Relaxed structures: P63/mcm Zr5Al3C(10-10) on Pm-3m SrTiO3(100)

2 cells of Zr5Al3C(10-10) on 6 of SrTiO3(100), with [0001] along [011]; the film is strained by −0.2% and −1.8% in the plane and +0.8% along its normal. The learned potential PET-MAD placed the film on the substrate, for up to three pairs of terminations. DFT then relaxed up to 6 Å on each side of the interface, with the rest of the substrate held and the rest of the film rigid, and the same atoms of each slab alone.

The interface (24 Al, 8 C, 90 O, 30 Sr, 30 Ti and 40 Zr atoms), relaxed in r2SCAN+rVV10:
222
Lattice="3.902 3.902 0 -11.7059 11.7059 0 0 0 46.08" pbc="T T F"
O 1.948 1.948 6.864
O -1.954 5.85 6.864
O 1.948 5.85 6.864
O -5.856 9.752 6.864
O -1.954 9.752 6.864
O -5.856 13.654 6.864
Sr 0.004 0.002 7.073
Sr -3.898 3.904 7.073
Sr 0.004 3.904 7.073
Sr -7.8 7.806 7.073
Sr -3.898 7.806 7.073
Sr -7.8 11.708 7.073
O -0.001 1.949 8.811
Ti -1.95 1.952 8.765
Ti 1.952 1.952 8.765
O -1.952 3.9 8.81
O 1.95 3.9 8.81
Ti -5.852 5.854 8.765
O -3.903 5.851 8.811
Ti -1.95 5.854 8.765
O -0.001 5.851 8.811
O -5.854 7.802 8.81
O -1.952 7.802 8.81
Ti -9.754 9.756 8.765
O -7.805 9.753 8.811
Ti -5.852 9.756 8.765
O -3.903 9.753 8.811
O -9.756 11.704 8.81
O -5.854 11.704 8.81
O -7.805 13.655 8.811
Sr 0.002 0.001 10.818
O 1.95 1.949 10.776
Sr -3.9 3.903 10.818
Sr 0.002 3.903 10.818
O -1.952 5.851 10.776
O 1.95 5.851 10.776
Sr -7.802 7.805 10.818
Sr -3.9 7.805 10.818
O -5.854 9.753 10.776
O -1.952 9.753 10.776
Sr -7.802 11.707 10.818
O -5.854 13.655 10.776
Ti -1.951 1.951 12.711
O 0 1.951 12.711
Ti 1.951 1.951 12.711
O -1.951 3.902 12.711
O 1.951 3.902 12.711
Ti -5.853 5.853 12.711
O -3.902 5.853 12.711
Ti -1.951 5.853 12.711
O 0 5.853 12.711
O -5.853 7.804 12.711
O -1.951 7.804 12.711
Ti -9.755 9.755 12.711
O -7.804 9.755 12.711
Ti -5.853 9.755 12.711
O -3.902 9.755 12.711
O -9.755 11.706 12.711
O -5.853 11.706 12.711
O -7.804 13.657 12.711
Sr 0 0 14.662
O -1.951 1.951 14.662
O 1.951 1.951 14.662
Sr -3.902 3.902 14.662
Sr 0 3.902 14.662
O -5.853 5.853 14.662
O -1.951 5.853 14.662
Sr -7.804 7.804 14.662
Sr -3.902 7.804 14.662
O -9.755 9.755 14.662
O -5.853 9.755 14.662
Sr -7.804 11.706 14.662
Ti -1.951 1.951 16.613
O 0 1.951 16.613
Ti 1.951 1.951 16.613
O -1.951 3.902 16.613
O 1.951 3.902 16.613
Ti -5.853 5.853 16.613
O -3.902 5.853 16.613
Ti -1.951 5.853 16.613
O 0 5.853 16.613
O -5.853 7.804 16.613
O -1.951 7.804 16.613
Ti -9.755 9.755 16.613
O -7.804 9.755 16.613
Ti -5.853 9.755 16.613
O -3.902 9.755 16.613
O -9.755 11.706 16.613
O -5.853 11.706 16.613
O -7.804 13.657 16.613
Sr 0 0 18.564
O -1.951 1.951 18.564
O 1.951 1.951 18.564
Sr -3.902 3.902 18.564
Sr 0 3.902 18.564
O -5.853 5.853 18.564
O -1.951 5.853 18.564
Sr -7.804 7.804 18.564
Sr -3.902 7.804 18.564
O -9.755 9.755 18.564
O -5.853 9.755 18.564
Sr -7.804 11.706 18.564
Ti 1.951 1.952 20.504
O -1.918 3.913 20.473
Ti -1.948 5.827 20.476
Ti -5.852 5.853 20.505
O 0.011 5.887 20.471
Ti 1.924 5.856 20.475
O -7.814 9.724 20.47
Ti -9.728 9.753 20.475
Ti -5.855 9.782 20.475
O -5.884 11.697 20.471
O -0.007 1.923 20.565
O 1.921 3.917 20.565
O -3.888 5.823 20.566
O -5.824 7.812 20.564
O -1.979 7.798 20.565
O -3.915 9.786 20.567
O -9.725 11.693 20.568
O -7.796 13.686 20.564
Sr -0.001 0.001 22.408
Sr -0.03 3.832 22.405
Sr -7.733 7.835 22.399
Sr -3.901 7.805 22.41
Sr -0.07 7.776 22.404
Sr -7.773 11.777 22.401
O 1.953 1.956 22.474
O -2.04 2.134 22.505
O -1.765 5.766 22.505
O -5.851 5.856 22.473
O -6.037 9.846 22.504
O -5.763 13.473 22.504
O 1.929 3.874 24.228
O -3.93 5.83 24.223
O -3.871 9.786 24.22
O -9.731 11.737 24.22
Ti 1.88 5.672 24.36
Ti -2.131 5.783 24.361
Ti -5.854 5.858 24.386
Ti -5.673 9.832 24.36
Ti -9.68 9.938 24.358
Ti -9.753 13.657 24.385
O -0.023 1.96 24.499
O -5.854 7.833 24.5
O -1.946 7.782 24.498
O -7.777 13.653 24.5
O -1.976 3.937 24.834
O 0.034 5.826 24.837
O -7.832 9.795 24.833
O -5.819 11.681 24.831
Al -0.171 1.915 26.371
Al -2 7.635 26.371
Al -5.794 7.985 26.373
Al -7.626 13.705 26.372
Zr -2.954 3.131 26.693
Zr -0.782 4.861 26.714
Zr -7.014 10.76 26.712
Zr -4.837 12.486 26.689
Zr 2.244 3.63 27.716
Zr -4.178 6.146 27.719
Zr -3.614 9.476 27.719
Zr -10.04 11.991 27.717
Al -2.436 4.462 29.195
Al 0.597 5.413 29.195
Al -8.39 10.208 29.194
Al -5.356 11.161 29.194
C 0.004 0.007 29.272
C 1.956 1.958 29.261
Zr -0.316 2.337 29.253
C -5.848 5.86 29.265
Zr -1.576 7.478 29.255
C -3.897 7.81 29.272
Zr -6.217 8.144 29.256
Zr -7.479 13.284 29.253
Zr 2.275 3.611 30.878
Zr -4.203 6.171 30.88
Zr -3.591 9.45 30.879
Zr -10.07 12.009 30.878
Zr -0.968 4.885 31.626
Zr -6.821 10.738 31.626
Zr -2.921 2.936 31.695
Zr -8.774 8.789 31.695
Al -0.174 2.169 32.137
Al -1.772 7.596 32.135
Al -6.026 8.022 32.137
Al -7.625 13.45 32.135
Al 1.158 4.67 33.589
Al -3.095 5.1 33.594
Al -4.695 10.523 33.589
Al -8.948 10.953 33.594
Zr 0.008 0.006 34.033
Zr -5.845 5.859 34.033
Zr 1.956 1.96 34.102
Zr -3.897 7.813 34.102
Zr -1.282 3.238 34.84
Zr -0.654 6.53 34.84
Zr -7.135 9.091 34.84
Zr -6.507 12.383 34.84
C -2.92 2.933 36.446
C -0.97 4.883 36.442
C -8.773 8.786 36.446
C -6.823 10.736 36.442
Al 0.389 1.503 36.491
Zr 1.322 4.529 36.473
Zr -3.259 5.24 36.475
Al -5.464 7.356 36.491
Al -2.327 8.265 36.496
Zr -4.531 10.382 36.473
Zr -9.112 11.093 36.475
Al -8.18 14.118 36.496
Zr -1.278 3.24 38.04
Zr -0.65 6.528 38.039
Zr -7.131 9.092 38.04
Zr -6.503 12.381 38.039
Zr 1.952 1.951 38.84
Zr -3.901 7.803 38.84
Zr 0.011 0.018 38.926
Zr -5.842 5.871 38.926
Al 1.144 4.695 39.364
Al -3.085 5.062 39.36
Al -4.709 10.547 39.364
Al -8.938 10.915 39.36

The strained slab of P63/mcm Zr5Al3C(10-10) alone (24 Al, 8 C and 40 Zr atoms), relaxed in r2SCAN+rVV10:
72
Lattice="3.902 3.902 0 -11.7059 11.7059 0 0 0 26.88" pbc="T T F"
Al -0.131 2.193 6.922
Al -1.798 7.598 6.922
Al -5.984 8.046 6.922
Al -7.651 13.451 6.922
Zr -2.915 2.947 7.279
Zr -8.768 8.8 7.279
Zr -0.963 4.896 7.54
Zr -6.816 10.749 7.54
Zr 2.282 3.618 8.241
Zr -4.21 6.175 8.24
Zr -3.571 9.471 8.241
Zr -10.062 12.028 8.24
C 0.011 0.019 9.823
C 1.962 1.97 9.827
Zr -0.308 2.335 9.836
Al -2.587 4.415 9.809
Al 0.66 5.38 9.809
C -5.842 5.872 9.823
Zr -1.619 7.458 9.835
C -3.891 7.823 9.827
Zr -6.161 8.188 9.836
Al -8.44 10.268 9.809
Al -5.193 11.233 9.809
Zr -7.472 13.311 9.835
Zr 2.29 3.614 11.454
Zr -4.218 6.178 11.454
Zr -3.563 9.467 11.454
Zr -10.071 12.031 11.454
Zr -0.962 4.897 12.202
Zr -6.815 10.75 12.202
Zr -2.914 2.948 12.271
Zr -8.767 8.801 12.271
Al -0.167 2.181 12.714
Al -1.766 7.609 12.712
Al -6.02 8.034 12.714
Al -7.619 13.462 12.712
Al 1.164 4.682 14.166
Al -3.089 5.112 14.17
Al -4.689 10.535 14.166
Al -8.942 10.965 14.17
Zr 0.014 0.018 14.61
Zr -5.839 5.872 14.61
Zr 1.962 1.972 14.679
Zr -3.891 7.825 14.679
Zr -1.276 3.25 15.417
Zr -0.648 6.542 15.417
Zr -7.129 9.103 15.417
Zr -6.5 12.395 15.417
C -2.914 2.945 17.023
Zr 1.328 4.541 17.049
C -0.964 4.895 17.018
C -8.767 8.798 17.023
Zr -4.525 10.394 17.049
C -6.817 10.748 17.018
Al 0.395 1.515 17.067
Zr -3.252 5.253 17.052
Al -5.458 7.368 17.067
Al -2.321 8.277 17.073
Zr -9.105 11.105 17.052
Al -8.174 14.13 17.073
Zr -1.272 3.252 18.616
Zr -0.644 6.54 18.615
Zr -7.125 9.104 18.616
Zr -6.497 12.393 18.615
Zr 1.959 1.963 19.417
Zr -3.894 7.816 19.417
Zr 0.017 0.03 19.502
Zr -5.836 5.883 19.502
Al 1.15 4.707 19.94
Al -3.079 5.074 19.937
Al -4.703 10.56 19.94
Al -8.932 10.927 19.937

The interface (24 Al, 8 C, 90 O, 30 Sr, 30 Ti and 40 Zr atoms), relaxed in r2SCAN+rVV10:
222
Lattice="3.902 3.902 0 -11.7059 11.7059 0 0 0 46.08" pbc="T T F"
O 0.046 1.98 6.594
O -1.913 3.937 6.588
O 1.989 3.937 6.588
O -3.856 5.881 6.594
O 0.046 5.881 6.594
O -5.815 7.839 6.588
O -1.913 7.839 6.588
O -7.758 9.783 6.594
O -3.856 9.783 6.594
O -9.717 11.741 6.588
O -5.815 11.741 6.588
O -7.758 13.685 6.594
Ti 1.89 1.905 6.682
Ti -2.012 5.806 6.682
Ti 1.89 5.806 6.682
Ti -5.914 9.708 6.682
Ti -2.012 9.708 6.682
Ti -5.914 13.61 6.682
Sr -0.035 3.886 8.422
Sr 3.867 3.886 8.422
Sr -3.937 7.787 8.422
Sr -0.035 7.787 8.422
Sr -7.839 11.69 8.422
Sr -3.937 11.69 8.422
O -1.932 1.957 8.522
O -5.834 5.859 8.522
O -1.932 5.859 8.522
O -9.736 9.761 8.522
O -5.834 9.761 8.522
O -9.736 13.663 8.522
Ti 1.908 1.948 10.49
O 0.022 1.952 10.473
O -1.923 3.902 10.473
O 1.979 3.902 10.473
Ti -1.994 5.85 10.49
Ti 1.908 5.85 10.49
O -3.88 5.854 10.473
O 0.022 5.854 10.473
O -5.825 7.804 10.473
O -1.923 7.804 10.473
O -7.782 9.756 10.473
Ti -5.896 9.752 10.49
O -3.88 9.756 10.473
Ti -1.994 9.752 10.49
O -9.727 11.707 10.473
O -5.825 11.707 10.473
O -7.782 13.658 10.473
Ti -5.896 13.654 10.49
Sr 0 0 12.412
O -1.951 1.951 12.412
O 1.951 1.951 12.412
Sr -3.902 3.902 12.412
Sr 0 3.902 12.412
O -5.853 5.853 12.412
O -1.951 5.853 12.412
Sr -7.804 7.804 12.412
Sr -3.902 7.804 12.412
O -9.755 9.755 12.412
O -5.853 9.755 12.412
Sr -7.804 11.706 12.412
Ti -1.951 1.951 14.363
O 0 1.951 14.363
Ti 1.951 1.951 14.363
O -1.951 3.902 14.363
O 1.951 3.902 14.363
Ti -5.853 5.853 14.363
O -3.902 5.853 14.363
Ti -1.951 5.853 14.363
O 0 5.853 14.363
O -5.853 7.804 14.363
O -1.951 7.804 14.363
Ti -9.755 9.755 14.363
O -7.804 9.755 14.363
Ti -5.853 9.755 14.363
O -3.902 9.755 14.363
O -9.755 11.706 14.363
O -5.853 11.706 14.363
O -7.804 13.657 14.363
Sr 0 0 16.314
O -1.951 1.951 16.314
O 1.951 1.951 16.314
Sr -3.902 3.902 16.314
Sr 0 3.902 16.314
O -5.853 5.853 16.314
O -1.951 5.853 16.314
Sr -7.804 7.804 16.314
Sr -3.902 7.804 16.314
O -9.755 9.755 16.314
O -5.853 9.755 16.314
Sr -7.804 11.706 16.314
Ti -1.951 1.951 18.265
O 0 1.951 18.265
Ti 1.951 1.951 18.265
O -1.951 3.902 18.265
O 1.951 3.902 18.265
Ti -5.853 5.853 18.265
O -3.902 5.853 18.265
Ti -1.951 5.853 18.265
O 0 5.853 18.265
O -5.853 7.804 18.265
O -1.951 7.804 18.265
Ti -9.755 9.755 18.265
O -7.804 9.755 18.265
Ti -5.853 9.755 18.265
O -3.902 9.755 18.265
O -9.755 11.706 18.265
O -5.853 11.706 18.265
O -7.804 13.657 18.265
Sr -0.014 0.022 20.174
O -1.889 1.912 20.175
Sr -3.87 3.905 20.161
Sr 0.003 3.933 20.162
O -1.988 5.915 20.174
Sr -3.88 7.79 20.173
Sr -7.814 11.692 20.195
Sr -3.916 11.696 20.195
O -5.854 9.727 20.255
O -1.998 9.772 20.255
O -9.738 13.61 20.257
O -5.882 13.657 20.256
O -1.916 3.931 22.033
O 0.03 5.888 22.035
Ti -1.915 2.014 22.172
O 0.046 1.988 22.201
Ti 1.957 1.978 22.157
O 1.991 3.889 22.17
Ti -5.826 5.859 22.155
O -3.915 5.892 22.166
Ti -1.887 5.888 22.17
O -5.901 7.783 22.209
O -1.914 7.849 22.198
O -7.856 9.717 22.193
Ti -5.886 9.712 22.184
O -5.891 11.655 22.193
O -7.826 13.61 22.21
Ti -5.897 13.626 22.184
O -3.924 9.719 22.3
O -9.792 11.684 22.302
Sr -0.051 0.088 23.95
Sr -3.742 3.947 23.934
Sr 0.044 4.062 23.938
Sr -3.814 7.752 23.942
O -1.991 2.027 24.007
O -1.877 5.809 24.005
Sr -7.869 11.621 23.979
Sr -3.989 11.641 23.977
O -6.043 9.657 24.23
O -5.953 13.469 24.233
O 2.021 2.037 24.369
O -5.766 5.922 24.36
Al -6.064 9.465 26.048
Al -6.143 13.454 26.052
Zr -5.729 5.967 26.449
Zr 2.068 2.072 26.46
Al -0.828 2.587 26.643
Al -1.299 6.979 26.646
Zr -3.832 8.032 27.292
Zr -11.473 11.776 27.323
Zr -2.553 4.588 27.84
Zr 0.69 5.243 27.846
Zr -8.069 10.798 27.83
Zr -4.806 11.435 27.826
Al -4.303 6.263 29.348
Al -3.109 9.723 29.348
C -2.876 2.984 29.428
Al 2.352 3.485 29.371
C -0.915 4.925 29.427
Zr -6.131 8.767 29.41
C -8.413 9.146 29.363
C -6.454 11.088 29.363
Al -9.762 12.503 29.366
Zr -6.825 13.375 29.411
Zr -0.57 2.626 29.472
Zr -1.267 7.235 29.474
Zr -2.504 4.67 31.045
Zr 0.768 5.286 31.05
Zr -8.148 10.717 31.024
Zr -4.89 11.346 31.022
Zr -5.648 6.05 31.781
Zr -3.699 8.003 31.85
Zr -11.501 11.903 31.781
Zr -9.552 13.856 31.85
Al -0.599 2.909 32.291
Al -0.951 7.236 32.292
Al -6.452 8.762 32.291
Al -6.804 13.089 32.292
Al 1.98 4.314 33.749
Al -3.522 5.835 33.744
Al -3.873 10.167 33.749
Al -9.375 11.688 33.744
Zr -0.77 5.074 34.188
Zr -6.623 10.926 34.188
Zr -2.724 3.125 34.257
Zr -8.577 8.978 34.257
Zr 0.519 1.842 34.995
Zr -5.333 7.695 34.995
Zr -2.06 8.305 34.996
Zr -7.913 14.158 34.996
Zr 1.816 4.455 36.631
Zr -3.358 5.694 36.628
C -5.65 6.048 36.597
Al -0.389 6.57 36.646
C -3.698 8 36.601
Zr -4.037 10.307 36.631
Zr -9.211 11.547 36.628
C -11.503 11.901 36.597
Al -6.242 12.423 36.646
C -9.551 13.853 36.601
Al -1.154 3.577 36.651
Al -7.007 9.43 36.651
Zr 0.523 1.84 38.194
Zr -5.33 7.693 38.194
Zr -2.056 8.306 38.195
Zr -7.909 14.159 38.195
Zr -2.728 3.115 38.996
Zr -8.581 8.969 38.996
Zr -0.767 5.085 39.081
Zr -6.62 10.938 39.081
Al 1.99 4.276 39.515
Al -3.536 5.86 39.519
Al -3.863 10.129 39.515
Al -9.389 11.713 39.519
